Relaxed structures from a DFT study of gaseous AlMe(OH)2; name: dihydroxo(methyl)aluminium

They can include metastable forms and fragments. An ion may have rearranged or come apart. Learned potentials proposed many of the starting structures.

The neutral form of AlMe(OH)2 (1 Al, 1 C, 5 H and 2 O atoms, singlet), relaxed in ωB97X-D3(BJ):
9
pbc="F F F"
Al 0.433 0.297 0.118
C -1.043 -0.946 -0.084
H -1.997 -0.469 0.162
H -1.127 -1.311 -1.112
H -0.925 -1.81 0.574
O 1.57 0.056 1.357
H 2.311 0.646 1.491
O 0.672 1.654 -0.884
H 0.108 1.883 -1.621

The cation of AlMe(OH)2 (1 Al, 1 C, 5 H and 2 O atoms, charge +1, doublet), relaxed in ωB97X-D3(BJ):
9
pbc="F F F"
Al 0.57 -0.081 0.444
C -1.203 0.179 -0.912
H -1.074 1.245 -1.095
H -0.799 -0.517 -1.651
H -1.989 -0.166 -0.244
O -0.046 -1.041 1.615
H 0.205 -1.472 2.433
O 1.71 0.794 -0.337
H 2.625 1.06 -0.253

The anion of AlMe(OH)2 (1 Al, 1 C, 5 H and 2 O atoms, charge -1, doublet), relaxed in ωB97X-D3(BJ):
9
pbc="F F F"
Al -0.114 0.138 0.623
C -0.631 -0.527 -1.182
H -0.765 -1.615 -1.195
H 0.163 -0.276 -1.901
H -1.56 -0.066 -1.534
O -0.001 1.896 0.566
H 0.381 2.284 1.356
O 1.352 -0.576 1.31
H 1.176 -1.258 1.959
